Relaxed structures from a DFT study of Sb on Si's site in Si (Fd-3m)

They can include metastable forms and reference structures, such as a clean host or a free molecule. Learned potentials proposed many of the starting structures, and made any amorphous part.

A periodic cell (SbSi255, charge +1), relaxed in HSE06:
256
Lattice="-10.8781 10.8781 10.8781 10.8781 -10.8781 10.8781 10.8781 10.8781 -10.8781" pbc="T T T"
Si 9.517 9.518 -9.517
Si 10.881 8.162 -8.159
Si 8.158 10.878 -8.158
Si 9.525 6.806 -6.797
Si 6.799 9.52 -6.798
Si 6.799 14.954 -6.8
Si 5.441 5.447 -5.437
Si 10.879 5.44 -5.44
Si 16.315 5.439 -5.44
Si 8.159 8.16 -5.44
Si 8.158 13.596 -5.44
Si 5.442 16.312 -5.435
Si 4.086 4.101 -4.057
Si 9.522 4.082 -4.076
Si 6.801 6.803 -4.076
Si 12.239 6.798 -4.082
Si 4.079 9.52 -4.079
Si 9.517 9.52 -4.082
Si 6.791 12.239 -4.086
Si 4.077 14.954 -4.078
Si 5.441 2.721 -2.712
Si 10.879 2.718 -2.719
Si 16.315 2.718 -2.72
Si 8.158 5.439 -2.719
Si 13.595 5.427 -2.731
Si 2.717 5.451 -2.707
Si 5.437 8.16 -2.719
Si 10.874 8.155 -2.724
Si 2.719 10.878 -2.719
Si 8.146 10.876 -2.731
Si 5.437 13.596 -2.72
Si 2.721 16.305 -2.707
Si 4.081 1.362 -1.353
Si 9.525 1.361 -1.352
Si 14.957 1.358 -1.36
Si 20.395 1.358 -1.356
Si 1.361 4.08 -1.356
Si 6.801 4.082 -1.355
Si 12.239 4.076 -1.36
Si 17.679 4.075 -1.362
Si 4.08 6.806 -1.352
Si 9.518 6.799 -1.359
Si 14.964 6.777 -1.381
Si 1.361 9.518 -1.36
Si 6.795 9.52 -1.36
Si 4.077 12.238 -1.36
Si 9.496 12.245 -1.381
Si 1.358 14.95 -1.352
Si 6.794 14.96 -1.362
Si 4.077 17.676 -1.356
Si 1.357 20.394 -1.353
Si -0.001 0 0.003
Si 5.439 0 0.003
Si 10.881 -0.001 0.004
Si 16.313 0.001 0.004
Si 2.719 2.72 0.003
Si 8.159 2.718 0.002
Si 13.597 2.717 -0.001
Si 0.001 5.438 0.002
Si 5.437 5.439 0.002
Si 10.874 5.434 -0.003
Si 16.319 5.432 -0.002
Si 13.583 8.123 -0.036
Si 2.718 8.162 0.004
Si 8.153 8.155 -0.003
Si 0.002 10.878 -0.001
Si 5.436 10.878 -0.001
Si 10.842 10.864 -0.036
Si 2.72 13.594 0.004
Si 8.151 13.6 -0.002
Si 0.001 16.317 0.002
Si 4.077 -1.358 1.361
Si 9.517 -1.358 1.36
Si 14.955 -1.359 1.362
Si 1.361 1.358 1.361
Si 6.799 1.36 1.362
Si 12.239 1.359 1.362
Si 17.677 1.358 1.36
Si -1.353 4.072 1.359
Si 4.079 4.08 1.362
Si 9.517 4.076 1.362
Si 14.959 4.073 1.358
Si 1.361 6.798 1.36
Si 6.795 6.798 1.362
Si 12.239 6.785 1.362
Si -1.354 9.516 1.358
Si 4.078 9.52 1.362
Si 9.504 9.52 1.362
Si 1.36 12.236 1.362
Si 6.792 12.24 1.358
Si -1.357 14.958 1.362
Si 4.077 14.958 1.36
Si 1.359 17.677 1.362
Si 5.435 -2.716 2.721
Si 10.877 -2.717 2.72
Si 16.318 -2.717 2.72
Si 2.719 0 2.72
Si 8.158 0 2.72
Si 13.597 0 2.72
Si 0.003 2.716 2.721
Si 5.435 2.716 2.719
Si 10.877 2.717 2.72
Si 16.318 2.717 2.72
Si -2.708 5.427 2.722
Si 2.719 5.439 2.72
Si 8.146 5.426 2.718
Si 13.597 5.426 2.72
Si 10.841 8.122 2.706
Si 0.002 8.158 2.72
Si 5.436 8.158 2.72
Si -2.707 10.878 2.72
Si 2.719 10.878 2.72
Si 8.145 10.878 2.72
Si 0.002 13.599 2.72
Si 5.436 13.599 2.72
Si -2.708 16.329 2.718
Si 2.719 16.317 2.72
Si 4.079 -4.08 4.078
Si 9.517 -4.076 4.078
Si 14.959 -4.073 4.082
Si 1.361 -1.358 4.079
Si 6.799 -1.36 4.078
Si 12.239 -1.359 4.078
Si -1.361 1.36 4.078
Si 4.077 1.358 4.079
Si 9.517 1.358 4.08
Si 14.955 1.359 4.078
Si 1.359 4.08 4.078
Si 6.791 4.072 4.081
Si 12.235 4.073 4.082
Si -1.357 6.798 4.078
Si 4.077 6.798 4.08
Si 9.496 6.777 4.087
Si 14.955 6.785 4.078
Si -4.066 9.52 4.078
Si 1.36 9.52 4.078
Si 6.792 9.516 4.082
Si -1.354 12.24 4.082
Si 4.078 12.236 4.078
Si 9.504 12.236 4.078
Si -4.058 14.979 4.087
Si 1.361 14.958 4.08
Si 6.795 14.958 4.078
Si 12.122 9.403 4.195
Si 10.874 -5.434 5.443
Si 2.719 -2.721 5.437
Si 8.159 -2.718 5.438
Si 13.597 -2.717 5.44
Si -0.001 0 5.437
Si 5.439 0 5.437
Si 10.881 0.001 5.436
Si 16.313 -0.001 5.436
Si 2.719 2.72 5.437
Si 8.158 2.718 5.438
Si 13.597 2.717 5.44
Si 0.001 5.44 5.438
Si 5.437 5.439 5.438
Si 10.876 5.432 5.441
Si -2.715 8.155 5.443
Si 2.72 8.162 5.436
Si 8.151 8.157 5.441
Si 0.002 10.878 5.44
Si 5.436 10.879 5.44
Si -2.713 13.6 5.442
Si 2.718 13.594 5.436
Si 8.153 13.601 5.443
Si 13.611 8.122 5.476
Si -5.404 10.864 5.475
Si 10.842 10.892 5.476
Si 9.518 -6.799 6.799
Si 6.801 -4.082 6.795
Si 12.239 -4.076 6.8
Si 4.081 -1.362 6.793
Si 9.525 -1.361 6.792
Si 1.357 1.362 6.793
Si 6.799 1.358 6.796
Si 12.237 1.358 6.8
Si -1.363 4.082 6.795
Si 4.077 4.08 6.796
Si 9.515 4.075 6.802
Si -4.08 6.799 6.799
Si 1.358 6.806 6.792
Si 6.794 6.796 6.802
Si 12.23 6.777 6.821
Si -6.801 9.52 6.813
Si -1.357 9.52 6.8
Si 4.077 9.518 6.8
Si 9.496 9.511 6.821
Si -4.058 12.245 6.821
Si 1.361 12.238 6.8
Si 6.795 12.236 6.8
Si 4.08 14.95 6.792
Si 2.719 0 8.146
Si 8.17 0.002 8.147
Si 2.721 5.451 8.147
Si 10.874 -8.155 8.164
Si 8.158 -5.439 8.159
Si 5.44 -2.722 8.151
Si 10.879 -2.718 8.159
Si -0.003 2.721 8.151
Si 5.442 2.723 8.154
Si 10.879 2.718 8.159
Si -2.72 5.439 8.159
Si 8.158 5.439 8.159
Si -5.436 8.155 8.164
Si 0.001 8.16 8.158
Si 5.437 8.16 8.159
Si 10.876 8.157 8.166
Si -8.159 10.878 8.172
Si -2.708 10.876 8.171
Si 2.719 10.878 8.159
Si 8.146 10.88 8.171
Si 9.522 -4.082 9.516
Si 1.361 -1.358 9.505
Si 6.82 -1.367 9.497
Si 4.077 1.358 9.505
Si 9.521 1.358 9.518
Si 1.352 4.101 9.497
Si 6.798 4.079 9.519
Si -1.363 6.803 9.516
Si 4.077 6.802 9.518
Si 9.515 6.796 9.523
Si -4.079 9.52 9.522
Si 1.359 9.52 9.518
Si 6.791 9.517 9.526
Si 5.475 0.014 10.843
Si 2.733 2.755 10.843
Si 8.159 -8.16 10.88
Si 8.166 -2.722 10.877
Si 8.163 2.723 10.875
Si -5.441 5.439 10.88
Si -0.003 5.447 10.876
Si 5.442 5.444 10.875
Si -8.159 8.158 10.881
Si -2.721 8.16 10.88
Si 2.719 8.161 10.878
Si 8.158 8.16 10.88
Si 4.194 -1.475 12.123
Si 1.244 1.475 12.123
Si 6.82 -4.101 12.231
Si 6.812 1.358 12.24
Si -1.382 4.101 12.231
Si 4.077 4.094 12.24
Si -4.087 6.806 12.237
Si 1.357 6.805 12.236
Si 6.799 6.802 12.24
Si 5.475 -2.756 13.612
Sb 2.719 -0.001 13.598
Si -0.037 2.755 13.612
Si 5.474 2.755 13.584
Si -2.732 5.451 13.6
Si 2.719 5.452 13.598
Si 1.361 4.093 14.956
Si 4.194 1.475 15.073
Si 2.705 2.755 16.354
Si 1.361 1.358 17.691

A periodic cell (SbSi255, charge +1), relaxed in DD-r2SCAN (8.5% exact exchange):
256
Lattice="-10.8755 10.8755 10.8755 10.8755 -10.8755 10.8755 10.8755 10.8755 -10.8755" pbc="T T T"
Si 9.515 9.516 -9.514
Si 10.878 8.16 -8.157
Si 8.156 10.876 -8.156
Si 9.522 6.804 -6.796
Si 6.796 9.518 -6.797
Si 6.797 14.951 -6.798
Si 5.439 5.446 -5.435
Si 10.876 5.438 -5.439
Si 16.311 5.437 -5.439
Si 8.156 8.158 -5.439
Si 13.593 8.156 -5.44
Si 10.874 10.875 -5.44
Si 8.155 13.593 -5.439
Si 5.44 16.308 -5.434
Si 4.084 4.1 -4.056
Si 9.52 4.081 -4.075
Si 6.799 6.802 -4.075
Si 12.235 6.797 -4.081
Si 4.077 9.518 -4.078
Si 9.514 9.518 -4.081
Si 6.789 12.236 -4.085
Si 4.076 14.951 -4.077
Si 5.439 2.721 -2.711
Si 10.876 2.718 -2.718
Si 16.311 2.718 -2.719
Si 8.155 5.438 -2.718
Si 13.591 5.426 -2.731
Si 2.715 5.45 -2.706
Si 5.435 8.158 -2.718
Si 10.871 8.153 -2.724
Si 2.718 10.876 -2.719
Si 8.143 10.873 -2.731
Si 5.435 13.593 -2.719
Si 2.72 16.301 -2.706
Si 4.08 1.362 -1.353
Si 9.522 1.361 -1.352
Si 14.953 1.358 -1.359
Si 20.39 1.358 -1.356
Si 1.36 4.079 -1.356
Si 6.799 4.081 -1.354
Si 12.235 4.076 -1.36
Si 17.674 4.074 -1.362
Si 4.078 6.804 -1.352
Si 9.515 6.797 -1.359
Si 14.96 6.776 -1.381
Si 1.36 9.516 -1.359
Si 6.793 9.518 -1.36
Si 4.076 12.235 -1.359
Si 9.493 12.242 -1.381
Si 1.357 14.947 -1.352
Si 6.792 14.957 -1.362
Si 4.076 17.672 -1.356
Si 1.356 20.389 -1.353
Si -0.002 0.001 0.003
Si 5.438 0 0.003
Si 10.878 -0.001 0.004
Si 16.309 0.001 0.004
Si 2.717 2.72 0.003
Si 8.156 2.718 0.002
Si 13.593 2.716 0
Si 0 5.437 0.002
Si 5.435 5.438 0.002
Si 10.871 5.433 -0.003
Si 16.314 5.43 -0.002
Si 13.58 8.121 -0.035
Si 2.717 8.16 0.004
Si 8.15 8.153 -0.003
Si 0.002 10.876 0
Si 5.434 10.875 0
Si 10.838 10.862 -0.036
Si 2.718 13.591 0.004
Si 8.148 13.596 -0.002
Si 0 16.313 0.002
Si 4.076 -1.358 1.361
Si 9.515 -1.358 1.36
Si 14.951 -1.359 1.361
Si 1.36 1.358 1.361
Si 6.796 1.359 1.361
Si 12.235 1.359 1.361
Si 17.672 1.358 1.36
Si -1.354 4.071 1.359
Si 4.077 4.079 1.361
Si 9.514 4.075 1.362
Si 14.955 4.072 1.358
Si 1.36 6.797 1.36
Si 6.793 6.797 1.362
Si 12.235 6.783 1.361
Si -1.354 9.514 1.358
Si 4.076 9.518 1.361
Si 9.501 9.518 1.361
Si 1.359 12.234 1.361
Si 6.79 12.237 1.358
Si -1.358 14.955 1.361
Si 4.076 14.954 1.36
Si 1.358 17.673 1.361
Si 5.433 -2.715 2.72
Si 10.873 -2.716 2.72
Si 16.313 -2.716 2.719
Si 2.718 0 2.719
Si 8.156 0 2.719
Si 13.593 0 2.719
Si 0.002 2.716 2.72
Si 5.433 2.716 2.719
Si 10.873 2.716 2.719
Si 16.313 2.716 2.72
Si -2.708 5.426 2.722
Si 2.718 5.438 2.719
Si 8.143 5.426 2.717
Si 13.593 5.425 2.719
Si 10.838 8.121 2.706
Si 0.002 8.156 2.72
Si 5.434 8.156 2.719
Si -2.708 10.876 2.719
Si 2.718 10.876 2.719
Si 8.143 10.876 2.719
Si 0.002 13.595 2.719
Si 5.434 13.595 2.72
Si -2.708 16.326 2.717
Si 2.718 16.313 2.719
Si 4.077 -4.079 4.077
Si 9.514 -4.075 4.077
Si 14.955 -4.072 4.081
Si 1.36 -1.358 4.078
Si 6.796 -1.359 4.077
Si 12.235 -1.358 4.077
Si -1.361 1.359 4.077
Si 4.076 1.358 4.078
Si 9.515 1.358 4.079
Si 14.951 1.359 4.077
Si 1.358 4.079 4.077
Si 6.789 4.071 4.08
Si 12.231 4.072 4.081
Si -1.358 6.797 4.077
Si 4.076 6.797 4.079
Si 9.493 6.776 4.086
Si 14.951 6.783 4.077
Si -4.066 9.518 4.077
Si 1.359 9.518 4.077
Si 6.79 9.514 4.081
Si -1.354 12.238 4.081
Si 4.076 12.234 4.077
Si 9.501 12.234 4.077
Si -4.058 14.976 4.086
Si 1.36 14.954 4.079
Si 6.793 14.955 4.077
Si 12.118 9.401 4.194
Si 10.871 -5.433 5.442
Si 8.156 -2.717 5.437
Si 13.593 -2.716 5.439
Si 5.438 0 5.435
Si 10.878 0.001 5.435
Si 16.309 -0.001 5.435
Si 2.718 2.72 5.435
Si 8.155 2.718 5.437
Si 13.594 2.716 5.439
Si 0 5.438 5.437
Si 5.435 5.437 5.437
Si 10.872 5.43 5.44
Si -2.715 8.153 5.442
Si 2.718 8.16 5.435
Si 8.148 8.155 5.44
Si 0.002 10.875 5.439
Si 5.434 10.876 5.439
Si -2.712 13.597 5.44
Si 2.717 13.591 5.435
Si 8.15 13.598 5.442
Si 13.607 8.121 5.474
Si -5.403 10.862 5.474
Si 10.838 10.889 5.474
Si 9.515 -6.797 6.798
Si 6.799 -4.081 6.793
Si 12.235 -4.075 6.799
Si 4.08 -1.362 6.791
Si 9.522 -1.361 6.791
Si 1.356 1.362 6.791
Si 6.797 1.358 6.795
Si 12.234 1.358 6.798
Si -1.363 4.081 6.793
Si 4.076 4.079 6.795
Si 9.512 4.074 6.8
Si -4.079 6.797 6.798
Si 1.357 6.804 6.791
Si 6.791 6.795 6.801
Si 12.227 6.775 6.819
Si -6.8 9.518 6.811
Si -1.358 9.518 6.798
Si 4.076 9.516 6.798
Si 9.493 9.509 6.819
Si -4.058 12.243 6.82
Si 1.36 12.235 6.798
Si 6.793 12.234 6.799
Si 4.078 14.947 6.791
Si 5.439 -2.721 8.149
Si 2.718 0 8.145
Si 8.168 0.003 8.145
Si -0.003 2.721 8.149
Si 2.72 5.45 8.145
Si 10.871 -8.153 8.162
Si 8.155 -5.438 8.157
Si 10.876 -2.717 8.157
Si 5.44 2.722 8.152
Si 10.876 2.718 8.158
Si -2.72 5.438 8.157
Si 8.156 5.438 8.157
Si -5.435 8.153 8.162
Si 0 8.158 8.157
Si 5.435 8.158 8.158
Si 10.872 8.155 8.165
Si -8.158 10.876 8.169
Si -2.708 10.873 8.169
Si 2.718 10.876 8.157
Si 8.143 10.878 8.17
Si 9.52 -4.081 9.514
Si 1.36 -1.358 9.503
Si 6.818 -1.367 9.495
Si 4.076 1.358 9.503
Si 9.518 1.358 9.516
Si 1.351 4.1 9.495
Si 6.796 4.079 9.516
Si -1.363 6.802 9.514
Si 4.076 6.8 9.516
Si 9.512 6.795 9.521
Si -4.079 9.518 9.519
Si 1.358 9.518 9.516
Si 6.789 9.515 9.524
Si 5.473 0.013 10.84
Si 2.731 2.755 10.84
Si 8.156 -8.158 10.878
Si 8.163 -2.721 10.874
Si 8.161 2.722 10.873
Si -5.44 5.438 10.877
Si -0.003 5.445 10.874
Si 5.44 5.443 10.873
Si -8.157 8.156 10.879
Si -2.72 8.158 10.877
Si 2.718 8.159 10.875
Si 8.155 8.158 10.877
Si 4.193 -1.475 12.12
Si 1.243 1.475 12.12
Si 6.818 -4.1 12.228
Si 6.81 1.358 12.237
Si -1.382 4.1 12.228
Si 4.076 4.092 12.237
Si -4.086 6.804 12.234
Si 1.356 6.803 12.233
Si 6.797 6.8 12.237
Si 5.473 -2.755 13.608
Sb 2.718 0 13.595
Si -0.037 2.755 13.608
Si 5.473 2.755 13.582
Si -2.732 5.45 13.597
Si 2.718 5.45 13.595
Si 1.36 4.092 14.953
Si 4.193 1.475 15.07
Si 2.704 2.755 16.35
Si 1.36 1.358 17.687

A periodic cell (SbSi255, charge +1), relaxed in r2SCAN:
256
Lattice="-10.8885 10.8885 10.8885 10.8885 -10.8885 10.8885 10.8885 10.8885 -10.8885" pbc="T T T"
Si 9.526 9.528 -9.526
Si 10.891 8.17 -8.167
Si 8.165 10.889 -8.166
Si 9.533 6.813 -6.804
Si 6.805 9.529 -6.805
Si 6.805 14.969 -6.806
Si 10.889 5.445 -5.445
Si 16.33 5.444 -5.445
Si 5.445 5.452 -5.442
Si 8.166 8.168 -5.445
Si 13.609 8.166 -5.447
Si 10.886 10.888 -5.447
Si 8.165 13.609 -5.445
Si 5.446 16.328 -5.44
Si 4.089 4.105 -4.061
Si 9.531 4.086 -4.08
Si 6.807 6.81 -4.08
Si 12.25 6.805 -4.086
Si 4.082 9.529 -4.082
Si 9.525 9.529 -4.086
Si 6.797 12.251 -4.09
Si 4.081 14.969 -4.082
Si 5.445 2.724 -2.714
Si 10.889 2.721 -2.721
Si 16.33 2.721 -2.722
Si 8.165 5.444 -2.722
Si 13.607 5.432 -2.734
Si 2.719 5.457 -2.709
Si 5.442 8.168 -2.721
Si 10.884 8.163 -2.727
Si 2.721 10.889 -2.722
Si 8.153 10.886 -2.734
Si 5.442 13.609 -2.722
Si 2.723 16.32 -2.709
Si 4.084 1.364 -1.354
Si 9.533 1.362 -1.353
Si 14.97 1.36 -1.361
Si 20.414 1.36 -1.358
Si 1.361 4.084 -1.358
Si 6.807 4.086 -1.356
Si 12.25 4.08 -1.361
Si 17.695 4.079 -1.363
Si 4.083 6.813 -1.353
Si 9.526 6.805 -1.361
Si 14.978 6.784 -1.383
Si 1.361 9.528 -1.361
Si 6.801 9.529 -1.361
Si 4.081 12.249 -1.361
Si 9.504 12.257 -1.383
Si 1.359 14.965 -1.354
Si 6.8 14.974 -1.363
Si 4.081 17.693 -1.358
Si 1.358 20.414 -1.354
Si -0.002 0 0.003
Si 5.444 0 0.003
Si 10.891 -0.001 0.004
Si 16.328 0.001 0.004
Si 2.721 2.723 0.003
Si 8.166 2.721 0.002
Si 13.609 2.719 0
Si 0 5.444 0.002
Si 5.442 5.445 0.002
Si 10.884 5.439 -0.003
Si 16.334 5.437 -0.002
Si 13.596 8.13 -0.036
Si 2.72 8.17 0.004
Si 8.16 8.163 -0.003
Si 0.002 10.889 0
Si 5.44 10.888 0
Si 10.851 10.875 -0.036
Si 2.722 13.607 0.004
Si 8.157 13.613 -0.002
Si 0 16.332 0.002
Si 4.081 -1.36 1.362
Si 9.526 -1.36 1.362
Si 14.969 -1.36 1.363
Si 1.361 1.36 1.362
Si 6.804 1.361 1.363
Si 12.25 1.36 1.363
Si 17.693 1.36 1.362
Si -1.355 4.076 1.36
Si 4.082 4.084 1.363
Si 9.525 4.08 1.363
Si 14.973 4.077 1.359
Si 1.361 6.805 1.362
Si 6.801 6.805 1.363
Si 12.25 6.791 1.363
Si -1.356 9.525 1.359
Si 4.081 9.529 1.363
Si 9.512 9.529 1.363
Si 1.361 12.248 1.363
Si 6.798 12.252 1.359
Si -1.359 14.973 1.363
Si 4.081 14.972 1.362
Si 1.36 17.694 1.363
Si 5.44 -2.719 2.723
Si 10.886 -2.719 2.723
Si 16.332 -2.719 2.722
Si 2.721 0 2.722
Si 8.165 0 2.723
Si 13.61 0 2.723
Si 0.002 2.719 2.723
Si 5.439 2.719 2.722
Si 10.886 2.719 2.722
Si 16.332 2.719 2.723
Si -2.711 5.432 2.725
Si 2.721 5.444 2.723
Si 8.153 5.432 2.72
Si 13.609 5.432 2.723
Si 10.851 8.13 2.709
Si 0.002 8.166 2.723
Si 5.44 8.166 2.722
Si -2.711 10.889 2.723
Si 2.721 10.889 2.723
Si 8.153 10.889 2.723
Si 0.002 13.612 2.722
Si 5.44 13.612 2.723
Si -2.711 16.345 2.72
Si 2.721 16.333 2.722
Si 4.082 -4.083 4.082
Si 9.525 -4.08 4.082
Si 14.973 -4.077 4.086
Si 1.361 -1.359 4.083
Si 6.805 -1.361 4.082
Si 12.25 -1.36 4.082
Si -1.363 1.361 4.082
Si 4.08 1.36 4.083
Si 9.526 1.36 4.084
Si 14.969 1.36 4.082
Si 1.36 4.084 4.082
Si 6.797 4.076 4.085
Si 12.246 4.077 4.086
Si -1.359 6.805 4.082
Si 4.081 6.805 4.084
Si 9.504 6.783 4.091
Si 14.969 6.792 4.082
Si -4.07 9.529 4.082
Si 1.361 9.529 4.082
Si 6.798 9.525 4.086
Si 4.081 12.248 4.082
Si 9.512 12.248 4.082
Si -1.356 12.252 4.086
Si -4.062 14.994 4.091
Si 1.361 14.972 4.083
Si 6.801 14.972 4.082
Si 12.131 9.411 4.2
Si 10.884 -5.439 5.448
Si 8.166 -2.721 5.443
Si 13.609 -2.719 5.446
Si 5.444 0 5.442
Si 10.891 0.001 5.441
Si 16.328 -0.001 5.441
Si 2.721 2.723 5.442
Si 8.165 2.721 5.443
Si 13.61 2.719 5.446
Si 0 5.445 5.443
Si 5.442 5.444 5.443
Si 10.885 5.437 5.447
Si -2.718 8.163 5.448
Si 2.722 8.17 5.441
Si 8.157 8.164 5.447
Si 0.002 10.888 5.446
Si 5.44 10.889 5.446
Si -2.715 13.613 5.447
Si 2.72 13.607 5.441
Si 8.16 13.614 5.448
Si 13.623 8.13 5.481
Si -5.409 10.875 5.481
Si 10.851 10.902 5.481
Si 9.526 -6.805 6.806
Si 6.807 -4.086 6.801
Si 12.25 -4.08 6.807
Si 4.084 -1.363 6.799
Si 9.533 -1.362 6.799
Si 1.357 1.363 6.799
Si 6.805 1.36 6.803
Si 12.248 1.36 6.806
Si -1.365 4.086 6.801
Si 4.08 4.084 6.803
Si 9.523 4.079 6.808
Si -4.084 6.805 6.806
Si 1.359 6.812 6.799
Si 6.799 6.803 6.809
Si 12.241 6.783 6.828
Si -6.808 9.529 6.82
Si -1.359 9.529 6.807
Si 4.081 9.528 6.806
Si 9.504 9.52 6.828
Si 1.361 12.25 6.806
Si 6.801 12.248 6.807
Si -4.062 12.257 6.828
Si 4.083 14.965 6.799
Si 10.884 -8.163 8.172
Si 8.165 -5.444 8.167
Si 5.445 -2.724 8.159
Si 10.889 -2.72 8.166
Si 2.721 0 8.154
Si 8.178 0.002 8.154
Si -0.003 2.724 8.159
Si 5.446 2.726 8.162
Si 10.889 2.721 8.167
Si -2.723 5.444 8.167
Si 8.165 5.444 8.167
Si 2.723 5.457 8.154
Si -5.442 8.163 8.172
Si 0 8.168 8.166
Si 5.442 8.168 8.167
Si 10.885 8.164 8.174
Si -8.167 10.889 8.179
Si -2.711 10.886 8.179
Si 2.721 10.889 8.167
Si 8.153 10.891 8.179
Si 9.531 -4.086 9.525
Si 1.361 -1.36 9.514
Si 6.826 -1.368 9.506
Si 4.081 1.36 9.514
Si 9.529 1.36 9.527
Si 1.352 4.105 9.506
Si 6.804 4.083 9.528
Si -1.365 6.81 9.525
Si 4.081 6.808 9.527
Si 9.524 6.803 9.532
Si -4.083 9.529 9.531
Si 1.36 9.529 9.528
Si 6.797 9.526 9.535
Si 8.166 -8.168 10.89
Si 8.173 -2.724 10.887
Si 5.479 0.013 10.853
Si 8.17 2.726 10.886
Si 2.734 2.758 10.853
Si -5.447 5.445 10.89
Si 5.447 5.449 10.886
Si -0.003 5.452 10.887
Si -8.167 8.166 10.892
Si -2.724 8.168 10.89
Si 2.721 8.169 10.888
Si 8.165 8.168 10.89
Si 4.199 -1.478 12.133
Si 1.243 1.478 12.133
Si 6.826 -4.105 12.242
Si -1.384 4.105 12.242
Si -4.091 6.812 12.249
Si 1.358 6.812 12.248
Si 6.818 1.36 12.251
Si 4.081 4.097 12.251
Si 6.805 6.808 12.252
Si 5.479 -2.758 13.624
Sb 2.721 0 13.611
Si -0.037 2.759 13.624
Si 5.48 2.759 13.598
Si -2.736 5.457 13.613
Si 2.721 5.457 13.611
Si 1.361 4.097 14.971
Si 4.199 1.478 15.089
Si 2.708 2.759 16.37
Si 1.361 1.36 17.708
